Relaxed point defects in HgMo7N28Si14 (P-6)

Each is one defect in a periodic cell, named by the atoms that it adds and removes. Nearby atoms may have rearranged, and its site needn't be the most stable one. Unless it was free, the lattice is the bulk crystal's, which may come from another functional.

Si in place of one N atom (Hg3Mo21N83Si43, charge +2, atomic moments summing to 0.8 μB), loosely relaxed in r2SCAN+rVV10:
150
Lattice="0 0 13.0297 11.4686 6.6214 0 0 13.2428 0" pbc="T T T"
Mo 2.208 1.884 -0.001
Mo 0.02 13.23 0
N 2.728 3.476 1.234
N 7.65 4.425 1.243
N 0.004 4.464 1.233
N 4.916 5.368 1.24
N 2.189 6.315 1.236
N 9.838 6.32 1.234
N 7.102 7.261 1.237
N 4.373 8.203 1.239
N 1.649 9.15 1.238
N 9.249 9.159 1.232
N 6.554 10.095 1.24
N 3.83 11.04 1.239
N 8.743 11.993 1.236
N 6.013 12.931 1.239
N 10.929 13.889 1.24
N 8.197 14.828 1.24
N 5.461 15.77 1.243
N 10.388 16.726 1.244
N 1.114 11.981 1.253
N 3.287 13.866 1.252
Si 0.436 1.715 1.732
Si 2.775 3.452 2.946
Si 9.855 6.271 2.946
Si 9.285 9.175 2.948
Si 11.449 11.05 2.947
Si 4.925 5.358 2.976
Si 2.195 6.302 2.97
Si 7.111 7.251 2.97
Si 4.382 8.192 2.976
Si 1.653 9.133 2.974
Si 6.567 10.088 2.976
Si 3.844 11.024 2.967
Si 1.107 11.961 2.976
Si 8.739 11.995 2.972
Si 6.025 12.927 2.975
Si 3.307 13.87 2.975
Si 10.933 13.871 2.978
Si 8.204 14.821 2.977
Si 5.486 15.766 2.979
Si 10.389 16.698 2.98
Si 7.661 17.66 2.98
N 1.065 3.02 3.387
N 10.524 7.903 3.387
N 6.019 4.101 3.471
N 3.274 5.025 3.474
N 0.559 5.972 3.479
N 8.226 6.005 3.467
N 5.475 6.932 3.474
N 2.743 7.874 3.473
N 0.017 8.824 3.478
N 7.674 8.822 3.48
N 4.931 9.768 3.478
N 2.205 10.714 3.483
N 9.841 10.719 3.48
N 7.111 11.663 3.476
N 4.383 12.604 3.483
N 1.658 13.549 3.549
N 9.296 13.559 3.474
N 6.566 14.502 3.477
N 3.833 15.442 3.493
N 8.753 16.397 3.47
N 10.945 18.288 3.493
Si 0.609 1.516 4.284
Hg 7.701 4.454 6.513
Hg 3.01 12.059 6.528
Hg 1.062 0.976 6.747
N 3.82 2.221 9.531
N 1.09 3.164 9.53
N 3.276 5.059 9.535
N 0.548 6.014 9.524
N 8.192 6.005 9.547
N 5.459 6.948 9.54
N 2.731 7.899 9.536
N 10.38 7.898 9.53
N 0.002 8.85 9.537
N 7.638 8.839 9.525
N 4.911 9.788 9.535
N 2.187 10.74 9.526
N 9.829 10.734 9.535
N 7.098 11.679 9.536
N 4.366 12.624 9.527
N 1.621 13.593 9.481
N 9.284 13.574 9.54
N 6.552 14.517 9.542
N 10.922 18.307 9.531
N 6.006 4.111 9.55
N 8.739 16.41 9.552
Si 2.732 3.489 10.04
Si 7.645 4.428 10.038
Si 4.914 5.374 10.035
Si 2.184 6.323 10.027
Si 9.824 6.32 10.043
Si 7.095 7.265 10.032
Si 4.369 8.209 10.031
Si 1.639 9.155 10.031
Si 9.271 9.161 10.026
Si 6.551 10.102 10.027
Si 3.827 11.044 10.043
Si 11.466 11.064 10.024
Si 1.086 11.986 10.033
Si 8.737 11.998 10.029
Si 6.013 12.941 10.033
Si 3.289 13.892 10.034
Si 10.923 13.892 10.026
Si 8.193 14.832 10.037
Si 5.464 15.779 10.038
Si 10.375 16.724 10.035
Si 0.528 1.612 10.08
N 0.547 1.59 11.798
N 2.729 3.482 11.771
N 7.647 4.424 11.779
N 0.024 4.463 11.755
N 4.917 5.368 11.775
N 2.189 6.321 11.769
N 9.831 6.322 11.774
N 7.097 7.26 11.773
N 4.371 8.206 11.771
N 9.248 9.137 11.758
N 1.647 9.157 11.77
N 6.548 10.1 11.767
N 3.825 11.046 11.774
N 1.114 11.997 11.76
N 8.737 11.999 11.769
N 6.008 12.935 11.772
N 3.275 13.867 11.76
N 10.924 13.898 11.768
N 8.194 14.833 11.778
N 5.46 15.773 11.777
N 10.383 16.731 11.775
Mo 4.372 3.795 13.02
Mo 1.639 4.752 13.011
Mo 6.555 5.684 13.022
Mo 3.827 6.63 13.019
Mo 1.096 7.58 13.017
Mo 8.729 7.579 13.013
Mo 6.005 8.521 13.018
Mo 3.285 9.465 13.019
Mo 10.88 9.524 13.008
Mo 0.557 10.41 13.021
Mo 8.179 10.42 13.011
Mo 5.464 11.356 13.019
Mo 2.739 12.302 13.023
Mo 10.38 12.326 13.011
Mo 7.648 13.254 13.02
Mo 4.924 14.192 13.022
Mo 9.835 15.153 13.023
Mo 7.103 16.091 13.025
Mo 9.284 17.982 13.021

N in place of one Hg atom (Hg2Mo21N85Si42, charge -3), loosely relaxed in r2SCAN+rVV10:
150
Lattice="0 0 13.0297 11.4686 6.6214 0 0 13.2428 0" pbc="T T T"
N 0 4.415 1.124
N 0.549 1.597 1.24
N 2.711 3.469 1.239
N 7.646 4.415 1.226
N 4.911 5.36 1.228
N 2.167 6.299 1.238
N 9.833 6.311 1.228
N 7.097 7.251 1.228
N 4.369 8.199 1.229
N 1.638 9.144 1.229
N 9.294 9.161 1.239
N 6.553 10.089 1.229
N 3.824 11.036 1.229
N 1.092 11.982 1.23
N 8.755 11.968 1.24
N 6.008 12.928 1.23
N 3.277 13.873 1.229
N 10.932 13.858 1.238
N 8.194 14.815 1.228
N 5.464 15.762 1.229
N 10.378 16.714 1.228
Si 0.547 1.644 2.991
Si 2.663 3.477 2.991
Si 7.646 4.414 2.957
Si 4.894 5.358 2.962
Si 2.124 6.273 2.988
Si 9.839 6.325 2.963
Si 7.102 7.261 2.961
Si 4.359 8.191 2.963
Si 1.632 9.128 2.967
Si 9.325 9.197 2.99
Si 6.569 10.092 2.967
Si 3.823 11.035 2.962
Si 8.797 11.945 2.991
Si 1.091 11.992 2.964
Si 6.017 12.922 2.964
Si 10.949 13.81 2.989
Si 3.266 13.886 2.967
Si 8.205 14.802 2.962
Si 5.451 15.763 2.962
Si 10.383 16.703 2.961
N 3.824 2.212 3.454
N 6.005 4.1 3.45
N 3.273 5.044 3.461
N 8.193 5.991 3.45
N 5.461 6.933 3.459
N 2.732 7.877 3.454
N 10.377 7.885 3.462
N 7.65 8.825 3.454
N 4.918 9.772 3.453
N 2.182 10.718 3.453
N 7.103 11.669 3.455
N 4.369 12.615 3.453
N 1.634 13.558 3.455
N 9.287 13.554 3.461
N 6.556 14.505 3.459
N 11.463 15.447 3.453
N 8.738 16.393 3.45
N 10.919 18.288 3.459
N 1.1 3.143 3.566
N 0.548 5.998 3.555
N 9.82 10.716 3.565
Si 0.003 4.42 4.45
N 0.009 4.439 6.05
Hg 7.643 4.414 6.483
Hg 3.828 11.038 6.481
N 1.102 3.142 9.515
N 6.006 4.098 9.538
N 3.279 5.045 9.532
N 0.55 6.005 9.516
N 8.192 5.992 9.539
N 5.46 6.935 9.531
N 2.733 7.887 9.527
N 10.375 7.88 9.532
N 0 8.834 9.527
N 7.641 8.826 9.528
N 4.915 9.773 9.535
N 2.183 10.721 9.535
N 9.815 10.717 9.515
N 7.095 11.666 9.527
N 4.37 12.613 9.535
N 1.641 13.555 9.527
N 9.282 13.56 9.531
N 6.555 14.504 9.531
N 3.827 15.447 9.528
N 8.739 16.395 9.539
N 10.921 18.289 9.531
Si 0.548 1.582 10.029
Si 2.726 3.468 10.029
Si 0 4.415 9.957
Si 7.646 4.414 10.039
Si 4.909 5.36 10.04
Si 2.179 6.305 10.028
Si 9.832 6.312 10.04
Si 7.098 7.255 10.037
Si 4.366 8.197 10.036
Si 1.637 9.142 10.035
Si 9.285 9.149 10.029
Si 6.556 10.09 10.036
Si 3.823 11.036 10.036
Si 1.092 11.985 10.036
Si 8.741 11.978 10.028
Si 6.01 12.926 10.036
Si 3.275 13.876 10.036
Si 10.925 13.87 10.027
Si 8.195 14.815 10.04
Si 5.46 15.763 10.037
Si 10.38 16.712 10.038
N 0 4.414 11.696
N 0.55 1.576 11.758
N 2.733 3.465 11.758
N 7.647 4.415 11.765
N 4.913 5.36 11.766
N 2.185 6.311 11.757
N 9.832 6.309 11.767
N 7.097 7.253 11.764
N 4.367 8.199 11.763
N 1.638 9.146 11.763
N 9.28 9.145 11.758
N 6.551 10.089 11.763
N 3.824 11.036 11.764
N 1.093 11.985 11.763
N 8.736 11.979 11.757
N 6.009 12.927 11.763
N 3.278 13.872 11.764
N 10.925 13.878 11.757
N 8.192 14.818 11.767
N 5.462 15.762 11.764
N 10.379 16.713 11.764
Mo 0.003 0.006 13.014
Mo 2.181 1.897 13.014
Mo 4.366 3.78 13.014
Mo 1.606 4.724 12.994
Mo 6.55 5.675 13.012
Mo 3.818 6.622 13.013
Mo 1.09 7.561 13.013
Mo 8.738 7.573 13.014
Mo 6.007 8.511 13.012
Mo 3.274 9.459 13.012
Mo 10.934 9.489 12.995
Mo 0.548 10.408 13.012
Mo 8.196 10.406 13.014
Mo 5.464 11.352 13.012
Mo 2.73 12.297 13.012
Mo 10.398 12.274 12.994
Mo 7.651 13.236 13.014
Mo 4.915 14.188 13.012
Mo 9.834 15.131 13.013
Mo 7.099 16.079 13.012
Mo 9.287 17.975 13.012

N in place of one Hg atom (Hg2Mo21N85Si42, charge -2, atomic moments summing to 0.6 μB), loosely relaxed in r2SCAN+rVV10:
150
Lattice="0 0 13.0297 11.4686 6.6214 0 0 13.2428 0" pbc="T T T"
N -0.001 4.412 1.136
N 0.548 1.593 1.238
N 2.708 3.468 1.243
N 7.645 4.413 1.231
N 4.912 5.359 1.232
N 2.168 6.298 1.238
N 9.831 6.306 1.232
N 7.099 7.251 1.23
N 4.369 8.195 1.23
N 1.638 9.144 1.23
N 9.294 9.156 1.237
N 6.554 10.088 1.23
N 3.824 11.033 1.23
N 1.092 11.982 1.23
N 8.757 11.965 1.244
N 6.01 12.925 1.231
N 3.276 13.872 1.231
N 10.932 13.858 1.24
N 8.193 14.814 1.234
N 5.461 15.762 1.231
N 10.377 16.71 1.231
Si 0.542 1.628 2.978
Si 2.673 3.477 2.987
Si 4.9 5.357 2.967
Si 2.148 6.281 2.978
Si 9.836 6.316 2.966
Si 7.103 7.258 2.963
Si 4.363 8.192 2.964
Si 1.635 9.134 2.967
Si 9.319 9.177 2.976
Si 6.565 10.089 2.968
Si 3.823 11.035 2.964
Si 1.091 11.991 2.964
Si 8.787 11.952 2.988
Si 6.017 12.921 2.965
Si 10.936 13.83 2.98
Si 3.27 13.881 2.968
Si 8.199 14.804 2.968
Si 5.45 15.762 2.965
Si 10.381 16.704 2.964
Si 7.645 17.654 2.963
N 3.817 2.211 3.458
N 6.004 4.097 3.455
N 3.272 5.044 3.468
N 0.556 6.013 3.543
N 8.193 5.99 3.454
N 5.462 6.933 3.462
N 2.731 7.879 3.455
N 10.377 7.882 3.468
N 7.653 8.826 3.454
N 4.918 9.771 3.456
N 2.182 10.72 3.455
N 7.106 11.664 3.458
N 4.371 12.613 3.456
N 1.633 13.562 3.455
N 9.287 13.553 3.468
N 6.553 14.503 3.463
N 11.466 15.446 3.455
N 8.738 16.391 3.456
N 10.921 18.286 3.462
N 1.089 3.144 3.553
N 9.823 10.707 3.553
Si 0.004 4.451 4.256
N 0.031 4.635 5.907
Hg 7.643 4.413 6.492
Hg 3.829 11.036 6.49
N 1.099 3.142 9.516
N 6.005 4.097 9.543
N 3.278 5.044 9.535
N 0.549 6.001 9.519
N 8.191 5.99 9.542
N 5.46 6.933 9.535
N 2.732 7.885 9.53
N 10.375 7.879 9.533
N 0 8.832 9.531
N 7.642 8.825 9.531
N 4.915 9.771 9.539
N 2.183 10.719 9.539
N 9.819 10.716 9.516
N 7.096 11.664 9.531
N 4.37 12.612 9.54
N 1.64 13.553 9.53
N 9.282 13.559 9.535
N 6.554 14.503 9.536
N 3.826 15.446 9.532
N 8.738 16.393 9.542
N 10.922 18.287 9.534
Si 0.547 1.579 10.031
Si 2.726 3.467 10.031
Si 0 4.414 9.973
Si 4.91 5.358 10.04
Si 2.18 6.304 10.03
Si 9.832 6.308 10.039
Si 7.098 7.253 10.038
Si 4.367 8.195 10.037
Si 1.637 9.14 10.035
Si 9.285 9.146 10.032
Si 6.555 10.088 10.036
Si 3.823 11.034 10.037
Si 1.092 11.982 10.037
Si 8.741 11.977 10.03
Si 6.01 12.925 10.039
Si 3.276 13.874 10.036
Si 10.925 13.87 10.03
Si 8.194 14.814 10.04
Si 5.459 15.762 10.04
Si 10.378 16.709 10.038
Si 7.645 17.655 10.04
N -0.001 4.412 11.705
N 0.55 1.574 11.761
N 2.729 3.464 11.761
N 7.645 4.413 11.769
N 4.913 5.358 11.77
N 2.182 6.308 11.761
N 9.83 6.304 11.768
N 7.1 7.252 11.768
N 4.367 8.193 11.767
N 1.638 9.143 11.766
N 9.281 9.144 11.761
N 6.554 10.088 11.766
N 3.823 11.033 11.767
N 1.092 11.984 11.767
N 8.738 11.976 11.761
N 6.012 12.926 11.769
N 3.277 13.872 11.766
N 10.925 13.875 11.761
N 8.191 14.815 11.77
N 5.46 15.763 11.77
N 10.377 16.708 11.767
Mo 2.182 1.896 13.015
Mo 4.36 3.783 13.019
Mo 1.604 4.722 13
Mo 6.551 5.674 13.015
Mo 3.814 6.615 13.017
Mo 11.466 6.627 13.017
Mo 1.091 7.561 13.014
Mo 8.744 7.571 13.017
Mo 6.007 8.511 13.014
Mo 3.276 9.455 13.014
Mo 10.934 9.487 12.999
Mo 0.546 10.405 13.014
Mo 8.197 10.404 13.015
Mo 5.463 11.349 13.014
Mo 2.732 12.296 13.014
Mo 10.4 12.272 13.001
Mo 7.656 13.235 13.02
Mo 4.914 14.186 13.016
Mo 9.83 15.126 13.019
Mo 7.102 16.078 13.017
Mo 9.285 17.969 13.015
